Relaxed point defects in Co5Ga6 (Immm)

Each is one defect in a periodic cell, named by the atoms that it adds and removes. Nearby atoms may have rearranged, and its site needn't be the most stable one. Unless it was free, the lattice is the bulk crystal's, which may come from another functional.

One Co vacancy (Co39Ga48), relaxed in PBEsol:
87
Lattice="-8.0259 5.5631 0 16.0517 0 0 0 0 -12.012" pbc="T T T"
Co 2.039 0 -10.05
Co 6.027 0 -10.074
Co 10.024 0 -10.074
Co 14.013 0 -10.05
Ga 0 1.38 -10.093
Ga 4.036 1.45 -10.073
Ga 12.016 1.45 -10.073
Ga 8.026 1.455 -10.076
Ga -3.99 4.113 -10.073
Ga 0 4.108 -10.076
Ga 3.99 4.113 -10.073
Ga 8.026 4.184 -10.093
Co -1.981 2.742 -9.937
Co 1.981 2.742 -9.937
Co 6.044 2.821 -9.937
Co 10.007 2.821 -9.937
Co 0 0 -8.104
Co 4.031 0 -8.096
Co 8.026 0 -8.107
Co 12.02 0 -8.096
Ga 6.028 1.349 -7.958
Ga 10.024 1.349 -7.958
Co -4.013 2.782 -7.957
Co 4.013 2.782 -7.957
Ga -1.998 4.214 -7.958
Ga 1.998 4.214 -7.958
Ga 2.01 1.336 -7.936
Ga 14.042 1.336 -7.936
Co 0 2.78 -7.942
Co 8.026 2.783 -7.942
Ga -6.016 4.227 -7.936
Ga 6.016 4.227 -7.936
Ga 0 1.294 -6.006
Ga 4.019 1.295 -6.006
Ga 8.026 1.293 -6.006
Ga 12.033 1.295 -6.006
Co -2.013 2.784 -6.006
Co 2.013 2.784 -6.006
Co 6.013 2.779 -6.006
Co 10.039 2.779 -6.006
Ga -4.007 4.268 -6.006
Ga 0 4.27 -6.006
Ga 4.007 4.268 -6.006
Ga 8.026 4.269 -6.006
Ga 2.01 1.336 -4.076
Ga 6.028 1.349 -4.054
Ga 10.024 1.349 -4.054
Ga 14.042 1.336 -4.076
Co -4.013 2.782 -4.055
Co 0 2.78 -4.07
Co 4.013 2.782 -4.055
Co 8.026 2.783 -4.07
Ga -6.016 4.227 -4.076
Ga -1.998 4.214 -4.054
Ga 1.998 4.214 -4.054
Ga 6.016 4.227 -4.076
Co 0 0 -3.908
Co 4.031 0 -3.916
Co 8.026 0 -3.905
Co 12.02 0 -3.916
Co -1.981 2.742 -2.075
Co 1.981 2.742 -2.075
Co 6.044 2.821 -2.075
Co 10.007 2.821 -2.075
Co 2.039 0 -1.962
Co 14.013 0 -1.962
Co 6.027 0 -1.938
Co 10.024 0 -1.938
Ga 0 1.38 -1.919
Ga 4.036 1.45 -1.939
Ga 12.016 1.45 -1.939
Ga 8.026 1.455 -1.936
Ga -3.99 4.113 -1.939
Ga 0 4.108 -1.936
Ga 3.99 4.113 -1.939
Ga 8.026 4.184 -1.919
Co 4.035 0 0
Co 8.026 0 0
Co 12.017 0 0
Ga -2.036 1.446 0
Ga 2.036 1.446 0
Ga 6.032 1.498 0
Ga 10.019 1.498 0
Ga -1.994 4.065 0
Ga 1.994 4.065 0
Ga 5.99 4.117 0
Ga 10.062 4.117 0

One Ga vacancy (Co40Ga47, net moment 2 μB), relaxed in PBEsol:
87
Lattice="-8.0259 5.5631 0 16.0517 0 0 0 0 -12.012" pbc="T T T"
Ga 6.024 1.485 -12.01
Ga 10.028 1.485 -12.01
Co -3.994 5.556 -12.006
Co 3.994 5.556 -12.006
Ga 0 1.428 -10.083
Ga 4.008 1.436 -10.066
Ga 8.026 1.441 -10.067
Ga 12.043 1.436 -10.066
Ga -4.01 4.115 -10.069
Ga 0 4.114 -10.075
Ga 4.01 4.115 -10.069
Ga 8.026 4.124 -10.08
Co -6.023 5.557 -10.071
Co -2.006 5.559 -10.063
Co 2.006 5.559 -10.063
Co 6.023 5.557 -10.071
Co -2.006 2.765 -9.902
Co 2.006 2.765 -9.902
Co 6.018 2.779 -9.914
Co 10.034 2.779 -9.914
Co 0 0.007 -8.094
Co 4.005 0.003 -8.098
Co 12.047 0.003 -8.098
Co 0 5.558 -8.103
Co 0 2.786 -7.965
Ga 1.967 1.323 -7.869
Ga 6.021 1.343 -7.929
Ga 10.031 1.343 -7.929
Ga 14.085 1.323 -7.869
Co 4.009 2.774 -7.941
Co 8.026 2.79 -7.94
Co 12.043 2.774 -7.941
Ga -6.022 4.22 -7.941
Ga -2.012 4.222 -7.93
Ga 2.012 4.222 -7.93
Ga 6.022 4.22 -7.941
Co 0 1.312 -5.984
Ga 4.019 1.303 -5.999
Ga 8.026 1.285 -6.012
Ga 12.033 1.303 -5.999
Co -1.991 2.776 -5.986
Co 1.991 2.776 -5.986
Co 6.047 2.812 -5.992
Co 10.005 2.812 -5.992
Ga 0 4.25 -6.016
Ga -4.014 4.265 -5.999
Ga 4.014 4.265 -5.999
Ga 8.026 4.413 -5.947
Ga 1.829 1.262 -4.146
Ga 6 1.331 -4.071
Ga 10.052 1.331 -4.071
Ga 14.223 1.262 -4.146
Co 8.026 2.74 -4.087
Co -3.992 2.768 -4.062
Co 3.992 2.768 -4.062
Co 0 2.868 -4.069
Ga -2.031 4.243 -4.07
Ga 2.031 4.243 -4.07
Ga -6.065 4.216 -4.046
Ga 6.065 4.216 -4.046
Co 3.944 0.012 -3.915
Co 8.026 0.006 -3.905
Co 12.108 0.012 -3.915
Ga 0 1.378 -2.052
Co -1.992 2.749 -2.129
Co 1.992 2.749 -2.129
Co 6.028 2.785 -2.096
Co 10.023 2.785 -2.096
Ga 8.026 4.179 -2.058
Ga 4.01 1.442 -1.945
Ga 8.026 1.449 -1.936
Ga 12.041 1.442 -1.945
Ga -4.003 4.111 -1.945
Ga 0 4.111 -1.933
Ga 4.003 4.111 -1.945
Co -5.998 5.558 -1.94
Co -2.011 5.562 -1.942
Co 2.011 5.562 -1.942
Co 5.998 5.558 -1.94
Ga -2.007 1.479 -0.008
Ga 2.007 1.479 -0.008
Ga -1.998 4.059 -0.004
Ga 1.998 4.059 -0.004
Ga 6.02 4.075 -0.006
Ga 10.031 4.075 -0.006
Co 0 5.555 -0.001
Co 8.026 5.556 -0.044
